Relaxed structures: amorphous Si79Al13Y8 oxynitride with 35% N

A learned potential made each cell by melting and quenching, and DFT then relaxed it at 0 K.

A cell of the glass, with its volume free (Al5N22O41Si31Y3), relaxed in r2SCAN+rVV10:
102
Lattice="11.0345 0 0 0 11.0345 0 0 0 11.0345" pbc="T T T"
O 10.305 3.024 0.034
Al 6.798 3.911 0.12
Al 2.836 4.233 0.058
O 1.237 4.908 0.261
O 3.479 5.856 0.311
Si 1.183 9.752 0.315
Si 10.252 7.344 0.426
N 8.541 7.841 0.53
N 5.735 2.438 0.731
Si 4.117 1.841 0.864
O 2.982 2.918 1.136
O 0.07 10.587 1.191
O 8.015 3.543 1.322
O 2.535 9.762 1.284
N 6.408 9.878 1.302
O 4.681 7.792 1.391
Si 9.524 2.953 1.485
Si 3.682 6.584 1.706
Si 7.801 8.851 1.751
O 10.642 7.139 2.03
O 4.126 0.75 2.081
N 9.246 1.425 2.081
O 10.381 4.083 2.318
O 2.277 7.137 2.274
Si 5.514 8.81 2.319
Si 10.061 11.025 2.337
Si 3.279 10.475 2.538
Y 6.98 1.563 2.649
O 4.346 5.528 2.709
N 8.889 9.742 2.659
O 6.848 8.042 2.891
Si 0.875 7.218 3.036
O 4.401 9.526 3.254
O 2.183 10.891 3.619
Si 10.857 4.507 3.786
O 0.706 5.89 3.978
N 10.592 10.81 3.997
O 0.962 8.492 4.063
O 0.748 3.312 4.346
Si 4.22 5.226 4.285
Si 9.095 9.974 4.336
O 6.292 2.486 4.441
Si 1.026 10.12 4.427
O 3.309 3.881 4.46
O 9.511 4.772 4.672
O 5.722 5.005 4.808
O 7.891 11.013 4.887
O 8.94 2.235 5.068
O 3.471 6.428 5.053
Si 2.051 3.371 5.334
O 9.262 8.837 5.526
Si 6.069 3.609 5.595
O 2.308 1.853 5.825
Si 9.028 3.703 5.769
Si 8.527 1.021 6.048
Al 2.182 6.269 6.136
N 1.477 10.225 6.104
N 1.664 4.57 6.549
O 9.765 0.085 6.57
N 7.527 3.953 6.551
O 10.235 3.41 6.818
O 4.961 3.465 6.758
Si 1.93 0.728 6.907
Si 9.423 9.588 6.991
Si 1.132 8.883 7.062
N 1.833 7.481 7.383
N 5.72 8.046 7.385
Si 0.26 4.414 7.488
N 7.911 1.502 7.602
O 10.422 5.825 7.666
O 0.748 1.292 7.84
O 10.735 9.051 7.79
O 3.171 0.329 7.865
N 8.093 9.669 8.005
Si 7.638 3.157 8.104
Si 7.121 8.253 8.243
Y 4.87 4.821 8.402
Si 8.067 0.208 8.811
Si 9.277 5.751 8.849
N 8.106 6.923 8.825
Si 4.824 8.184 8.807
O 8.71 4.189 8.89
O 0.521 4.021 9.04
O 3.941 6.832 8.985
Al 0.157 0.57 9.26
N 6.433 3.156 9.366
O 3.258 4.144 9.433
O 9.525 0.376 9.536
Si 3.237 10.942 9.452
N 4.171 9.545 9.635
Y 1.919 6.681 9.715
N 6.728 0.323 9.823
N 6.341 8.273 9.899
N 1.583 10.761 10.01
Si 5.797 1.7 10.11
N 4.146 1.124 10.321
N 10.089 5.883 10.406
Si 10.968 4.397 10.526
Si 7.415 7.061 10.454
Al 5.804 9.919 10.57
O 6.728 5.642 10.868
N 0.579 8.224 10.858

A cell of the glass, with its volume free (Al5N22O41Si31Y3), relaxed in r2SCAN+rVV10:
102
Lattice="10.8088 0 0 0 10.8088 0 0 0 10.8088" pbc="T T T"
O 10.231 9.713 0.083
O 3.493 7.333 0.472
Si 7.285 8.268 0.457
O 9.884 5.35 0.61
Si 2.372 8.465 0.914
N 8.814 7.801 1.119
O 3.614 2.64 1.342
N 0.882 7.768 1.432
Si 10.261 8.696 1.36
O 8.384 0.142 1.452
Si 7.344 3.856 1.585
Y 5.21 6.463 1.643
O 5.728 4.087 1.689
Si 9.064 6.248 1.721
O 6.289 8.724 1.672
O 7.704 5.43 2.116
O 1.301 5.101 2.18
O 2.883 9.266 2.237
Si 4.446 3.413 2.475
N 7.775 2.679 2.622
Si 0.757 6.585 2.681
O 10.229 9.6 2.723
O 3.802 4.94 2.815
Si 8.973 10.649 2.951
N 9.958 6.476 3.155
Al 6.139 9.287 3.37
N 9.929 1.201 3.526
Si 9.09 2.679 3.512
Si 2.315 4.982 3.462
O 5.388 7.561 3.67
Si 3.175 10.032 3.651
O 4.748 10.347 3.68
N 2.118 0.579 3.978
N 4.548 2.778 4.042
N 1.956 6.589 3.975
N 7.793 10.017 3.974
N 9.616 4.004 4.402
Si 0.505 0.756 4.516
N 1.918 3.688 4.48
O 5.972 5.024 4.581
Al 8.944 5.809 4.561
Al 2.984 2.074 4.659
O 7.597 6.922 4.737
Si 6.028 6.642 4.851
O 2.988 8.975 4.971
Si 0.33 3.783 5.146
Si 5.219 3.762 5.282
Si 2.035 7.65 5.289
O 0.311 2.163 5.518
O 0.501 8.128 5.496
Si 7.838 9.965 5.708
N 10.754 10.704 5.829
O 6.391 9.265 5.961
O 6.192 2.857 6.165
O 5.053 6.897 6.16
O 4.094 4.551 6.304
N 8.05 0.753 6.41
O 3.173 1.787 6.466
O 8.881 5.858 6.453
Si 10.689 9.234 6.526
Al 9.804 1.27 6.601
N 0.433 4.608 6.593
N 8.993 8.886 6.592
N 2.488 7.1 6.853
Si 6.73 1.607 7.118
Y 4.68 9.121 7.079
Si 3.922 6.061 7.194
Si 8.784 7.391 7.324
Y 2.162 3.499 7.405
Si 10.082 5.3 7.511
N 5.409 0.622 7.582
Si 3.882 1.183 7.885
O 10.528 2.121 7.936
N 10.361 6.908 8.011
N 0.855 9.145 8.015
O 7.384 7.251 8.11
Si 1.189 7.445 8.112
O 3.074 10.568 8.243
O 7.436 2.484 8.318
O 3.065 5.135 8.396
N 4.634 6.925 8.635
O 9.476 4.566 8.808
O 6.421 4.879 8.758
O 3.3 2.313 8.981
Si 6.28 6.478 9.078
Si 1.697 10.165 9.105
Si 10.517 1.671 9.475
Si 6.816 3.445 9.462
O 1.868 6.938 9.493
O 1.007 0.727 9.603
O 9.126 0.895 9.757
Si 3.371 6.252 9.776
O 5.567 2.726 10.115
O 7.621 9.517 10.235
O 10.621 2.972 10.449
Si 9.496 4.178 10.387
Al 3.97 3.181 10.494
O 2.231 9.461 10.457
O 3.83 4.972 10.7
N 6.52 6.907 10.661
N 7.908 3.725 10.769
Si 8.796 10.505 10.76

A cell of the glass, with its volume free (Al5N22O41Si31Y3), relaxed in r2SCAN+rVV10:
102
Lattice="11.0514 0 0 0 11.0514 0 0 0 11.0514" pbc="T T T"
Y 1.877 1.257 0.246
O 6.856 10.971 0.575
O 7.841 6.221 0.733
O 4.62 3.998 0.857
N 9.358 3.854 0.989
O 4.638 8.027 0.985
Al 0.714 8.547 0.998
Si 1.325 5.616 1.108
Si 7.931 9.833 1.095
O 2.842 6.091 1.45
O 9.287 10.636 1.61
Si 10.808 3.099 1.68
Si 8.385 5.02 1.734
O 1.042 4.163 1.833
N 0.391 6.921 1.819
O 0.168 1.381 1.876
O 3.031 0.236 1.974
Si 3.79 7.209 2.122
Al 5.244 4.58 2.317
O 7.346 8.929 2.26
O 0.719 9.895 2.276
O 6.977 4.588 2.371
Si 10.525 0.023 2.547
O 4.948 6.317 2.836
N 9.087 5.994 2.936
O 2.928 8.336 2.89
Al 2.378 9.959 3.085
Si 3.993 0.884 3.216
O 10.326 3.138 3.324
Si 10.625 6.512 3.302
Y 7.058 7.103 3.263
O 4.816 3.72 3.762
O 10.277 0.111 4.109
N 0.322 5.383 4.429
N 3.212 10.97 4.413
O 10.597 7.645 4.561
Si 10.901 3.77 4.678
Si 5.789 3.8 5.009
O 7.082 2.731 5.061
N 6.994 5.151 5.231
O 1.156 2.988 5.338
N 6.699 7.891 5.305
O 5.589 10.339 5.513
Si 0.239 6.577 5.665
Si 3.984 10.278 5.768
Si 7.991 3.838 5.894
O 3.374 8.776 5.931
N 9.714 3.774 5.995
O 1.684 7.014 6.197
Si 6.601 9.267 6.244
O 0.817 9.531 6.187
Y 10.237 10.825 6.197
Si 6.774 6.512 6.263
O 4.919 3.758 6.383
Si 1.954 8.524 6.694
O 7.954 10.14 6.663
Si 1.513 2.66 6.89
O 0.987 1.034 7.047
N 10.506 6.126 7.146
O 8.042 6.847 7.231
N 5.564 6.104 7.446
N 3.763 10.827 7.391
O 8.657 1.582 7.468
N 7.283 3.821 7.526
Si 10.447 4.444 7.503
O 2.928 2.223 7.589
Si 5.614 4.378 7.753
N 5.777 8.884 7.753
Si 2.436 0.676 7.941
N 0.92 3.834 7.924
Si 9.399 7.028 8.041
Al 7.884 0.142 8.138
O 9.785 8.59 8.246
O 1.906 8.61 8.337
Si 5.05 10.285 8.439
Si 8.282 2.831 8.45
Si 5.501 7.373 8.569
N 6.256 0.4 8.854
N 9.54 3.95 8.854
N 5.125 3.859 9.222
O 9.251 10.828 9.157
N 1.911 0.083 9.426
O 4.12 7.516 9.443
O 9.161 6.548 9.579
Si 1.523 9.505 9.629
Si 9.644 9.389 9.721
Al 1.28 3.878 9.788
O 6.58 7.149 9.759
O 8.203 2.359 10.034
N 4.661 10.042 10.125
O 2.765 3.027 10.347
Si 5.755 0.317 10.503
Si 4.422 3.194 10.545
Si 9.592 3.224 10.459
Si 7.987 7.186 10.516
N 0.083 9.258 10.486
O 1.165 5.444 10.566
Si 4.033 8.584 10.662
N 0.132 2.723 10.8
N 8.444 8.808 10.823
O 4.823 1.605 10.908
O 2.385 8.806 10.979

A cell of the glass, with its volume free (Al5N22O41Si31Y3), relaxed in r2SCAN+rVV10:
102
Lattice="10.9666 0 0 0 10.9666 0 0 0 10.9666" pbc="T T T"
O 5.475 2.461 0.011
O 1.198 6.393 0.211
Al 7.739 10.417 0.502
Si 8.759 1.956 0.858
O 6.179 0.023 0.954
O 8.208 8.838 1.081
O 9.297 0.299 1.161
O 10.889 8.647 1.172
Si 5.869 1.564 1.331
O 7.605 6.24 1.281
N 7.34 2.255 1.885
Si 8.057 7.598 2.043
Y 0.594 0.657 2.205
O 4.609 1.623 2.317
O 9.724 2.48 2.304
O 2.267 10.124 2.489
Si 10.791 8.3 2.802
N 9.487 7.133 2.928
O 2.004 2.006 3.03
Si 8.333 2.787 3.162
O 1.329 7.735 3.205
O 3.953 7.925 3.161
N 6.891 7.926 3.228
Si 2.548 8.831 3.345
Si 3.527 1.907 3.466
N 10.545 9.733 3.65
N 8.181 4.389 3.826
Si 5.367 7.448 3.761
Si 9.236 5.814 4.053
O 4.118 3.272 4.191
O 2.48 5.386 4.197
N 5.385 5.723 4.185
O 8.19 1.842 4.48
O 10.743 5.552 4.539
O 3.747 0.762 4.617
Si 3.945 4.797 4.559
Si 6.947 5.07 4.903
Si 7.479 7.901 4.861
O 2.785 9.237 4.975
N 8.038 6.361 5.23
Si 10.041 9.605 5.22
Si 1.218 5.502 5.265
N 5.775 8.231 5.366
O 8.573 8.926 5.375
O 6.897 10.835 5.578
Si 3.052 10.75 5.66
O 9.726 0.234 5.83
Si 8.149 0.926 5.78
O 1.596 6.888 6.112
O 1.66 0.39 6.229
O 3.914 5.058 6.212
Si 5.895 9.726 6.216
O 1.126 4.278 6.292
N 6.52 4.248 6.429
Y 3.686 7.547 6.502
N 0.027 9.271 6.619
N 4.294 10.253 6.757
Si 0.267 10.93 6.994
N 7.947 1.728 7.215
Si 5.078 4.721 7.304
Si 7.639 3.371 7.456
Al 0.761 7.83 7.504
N 6.25 9.302 7.838
Al 0.739 4.59 7.941
O 10.802 6.231 7.874
O 5.172 6.3 7.919
O 8.885 4.224 7.986
O 8.558 7.761 8.06
O 2.418 8.218 8.178
N 10.932 0.671 8.433
Si 4.973 10.389 8.372
N 4.609 3.715 8.552
O 5.641 0.772 8.808
O 2.255 5.026 8.767
Al 7.279 1.256 8.9
N 2.345 2.106 8.913
Si 9.703 6.949 8.903
Si 7.41 8.613 8.855
O 6.981 3.069 8.983
N 0.015 3.496 9.215
Si 3.041 3.522 9.256
Si 0.775 1.918 9.395
N 10.761 8.153 9.485
O 4.092 9.743 9.535
Si 9.485 4.112 9.61
Si 5.338 6.554 9.6
Si 3.107 8.492 9.689
O 8.081 9.862 9.672
Si 5.681 3.594 9.89
N 6.714 7.506 9.928
N 9.052 5.788 9.966
Y 10.266 10.42 10.141
N 3.835 7.044 10.168
N 6.102 5.17 10.301
O 8.121 1.149 10.407
Al 2.597 5.681 10.463
Si 7.503 6.108 10.653
O 1.935 8.935 10.694
O 3.287 4.123 10.788
O 0.486 1.209 10.903
O 8.968 3.366 10.944
Si 0.687 7.88 10.912

A cell of the glass, with its volume free (Al5N22O41Si31Y3), relaxed in r2SCAN+rVV10:
102
Lattice="10.7948 0 0 0 10.7948 0 0 0 10.7948" pbc="T T T"
Al 3.464 1.214 0.036
O 9.185 4.806 0.167
O 1.84 1.943 0.268
O 10.711 0.368 0.446
O 8.563 9.48 0.404
N 7.088 7.227 1.024
O 7.507 2.803 1.05
Si 7.249 1.211 1.189
N 5.746 4.767 1.229
Si 4.172 4.976 1.397
Si 8.682 3.922 1.471
O 3.357 0.276 1.574
N 3.446 6.59 1.55
O 5.836 0.535 1.676
Al 8.287 8.384 1.844
Si 6.728 5.853 2.05
O 9.95 7.937 2.138
O 8.328 0.7 2.284
Y 1.305 0.885 2.33
N 9.809 3.062 2.478
Si 4.625 10.637 2.505
N 8.12 5.028 2.653
O 4.402 8.923 2.743
Si 3.146 7.677 2.843
O 1.67 8.404 2.976
Si 9.282 1.636 3.209
O 2.359 2.338 3.312
O 3.947 4.393 3.285
N 5.894 6.48 3.423
Si 0.077 7.917 3.431
N 7.464 8.875 3.463
Al 5.847 8.224 3.84
N 10.55 0.766 3.859
Al 9.029 4.1 3.921
O 4.661 0.376 3.988
O 0.316 6.386 3.954
Si 4.711 5.647 4.18
O 3.49 6.818 4.224
Si 2.924 3.415 4.28
O 8.286 2.375 4.446
N 10.055 8.864 4.626
O 1.955 4.54 4.861
Si 8.306 9.033 4.901
Si 10.174 10.506 5.091
Si 0.594 5.371 5.173
N 10.02 4.354 5.417
O 3.822 2.687 5.501
O 5.241 8.641 5.474
N 8.425 10.701 5.5
N 5.266 4.859 5.584
Si 7.945 1.523 5.881
N 2.761 9.183 5.863
Y 4.678 0.109 6.031
O 7.807 8.174 6.194
Si 5.167 3.295 6.262
N 6.329 2.033 6.394
O 0.97 2.723 6.548
Si 3.983 8.228 6.484
N 0.229 10.631 6.537
O 0.834 6.146 6.577
Si 10.243 3.348 6.796
Si 1.761 9.986 6.904
N 9.207 1.942 7.036
O 4.056 6.692 7.045
O 2.688 0.681 7.108
Si 5.274 5.611 7.147
O 6.727 6.168 7.462
Si 7.808 7.389 7.621
Si 1.807 1.96 7.693
O 9.305 6.797 7.724
Si 10.109 0.579 7.804
N 4.932 4.065 7.948
Si 10.678 5.998 7.889
O 4.423 9.045 7.867
N 10.335 4.356 8.231
O 1.503 9.161 8.268
O 6.127 10.763 8.404
O 2.624 3.034 8.554
N 0.662 1.23 8.695
Y 6.507 2.237 8.922
N 9.298 10.428 8.939
O 7.877 3.717 8.994
N 7.357 8.187 9.021
O 0.743 6.653 9.08
Si 4.902 9.903 9.137
Si 3.859 3.749 9.332
Si 1.283 8.117 9.45
Al 7.55 10 9.502
O 3.694 0.01 9.644
Si 9.332 3.948 9.577
O 5.077 6.813 9.914
O 2.733 7.862 10.095
O 4.547 2.489 10.18
Si 0.432 1.638 10.29
O 9.99 2.629 10.314
Si 6.402 7.682 10.344
O 7.304 0.78 10.428
Si 9.934 9.911 10.441
N 3.391 4.893 10.525
O 0.272 8.776 10.501
O 5.649 9.24 10.452
Si 3.609 6.63 10.61

A cell of the glass, with its volume free (Al5N21O40Si29Y4), relaxed in r2SCAN+rVV10:
99
Lattice="10.8408 0 0 0 10.8408 0 0 0 10.8408" pbc="T T T"
Al 4.914 7.354 0.025
Si 0.665 4.483 0.314
O 5.54 5.666 0.506
Si 4.248 0.328 0.632
N 8.398 1.162 1.041
O 8.67 5.732 1.105
O 0.505 5.949 1.239
O 9.417 9.383 1.222
N 2.763 0.537 1.302
O 5.984 3.329 1.511
O 5.501 0.506 1.624
O 0.537 3.38 1.59
O 0.176 0.426 1.665
Al 6.746 1.688 1.789
O 4.871 7.739 1.822
Si 9.447 0.08 1.914
Si 5.42 4.807 1.985
O 1.697 8.889 2.004
Si 1.575 10.501 2.047
Y 2.772 2.682 2.098
O 3.801 4.708 2.12
Si 9.889 6.091 2.096
Y 2.565 7.013 2.131
O 7.445 8.225 2.598
Si 6.091 7.398 2.865
O 9.843 7.467 2.949
Si 10.811 3.502 3.174
N 6.178 5.664 3.223
O 10.138 4.982 3.283
Si 8.811 8.737 3.412
N 8.992 10.425 3.465
O 6.655 1.546 3.572
O 1.661 0.052 3.66
O 4.071 2.27 3.733
O 9.797 2.418 3.694
O 1.436 3.393 3.925
Si 5.141 1.196 4.214
N 4.397 10.483 4.207
O 2.356 5.957 4.272
N 5.793 7.665 4.524
N 3.165 8.47 4.549
Si 2.709 10.155 4.608
Y 8.402 1.298 4.839
Si 6.363 6.08 4.948
Si 4.807 8.953 4.93
N 8.935 8.367 5.133
Al 2.266 4.333 5.157
N 7.947 5.712 5.361
Si 2.496 7.177 5.368
Si 9.19 6.777 5.528
N 5.583 1.371 5.901
N 3.845 3.896 6.09
O 1.958 10.28 6.069
N 1.11 7.632 6.214
O 5.33 9.372 6.392
N 7.798 10.663 6.432
O 1.334 4.886 6.515
O 5.811 5.575 6.467
O 3.552 6.659 6.495
Si 8.782 9.319 6.595
Si 4.6 2.519 6.736
Si 6.14 10.744 6.782
N 9.867 6.143 6.916
Si 1.08 9.216 6.927
Si 4.268 5.3 6.951
O 10.338 9.629 7.081
Al 8.299 5.193 7.161
Si 0.68 6.205 7.165
O 8.139 3.489 7.357
O 3.519 1.63 7.639
O 8.002 8.289 7.62
N 5.623 2.76 8.198
O 1.87 9.113 8.367
N 5.568 10.786 8.408
Si 7.315 2.845 8.58
O 3.967 5.219 8.602
N 1.33 6.459 8.731
Si 4.651 1.315 8.794
O 7.914 5.923 8.841
O 8.016 1.484 9.044
Si 7.679 7.568 9.029
Si 1.737 7.965 9.516
Si 2.601 5.674 9.56
N 6.109 7.96 9.565
Si 5.861 9.657 9.656
O 9.679 10.519 9.825
O 7.311 3.762 9.953
O 8.934 7.894 10
Y 4.954 3.801 10.213
O 10.211 4.391 10.196
Si 8.339 0.514 10.29
N 4.404 1.654 10.387
Al 8.568 4.972 10.361
N 3.064 7.176 10.41
O 7.193 10.211 10.365
N 2.238 4.367 10.546
O 0.554 8.528 10.459
Si 9.888 9.074 10.553
O 4.543 9.729 10.649
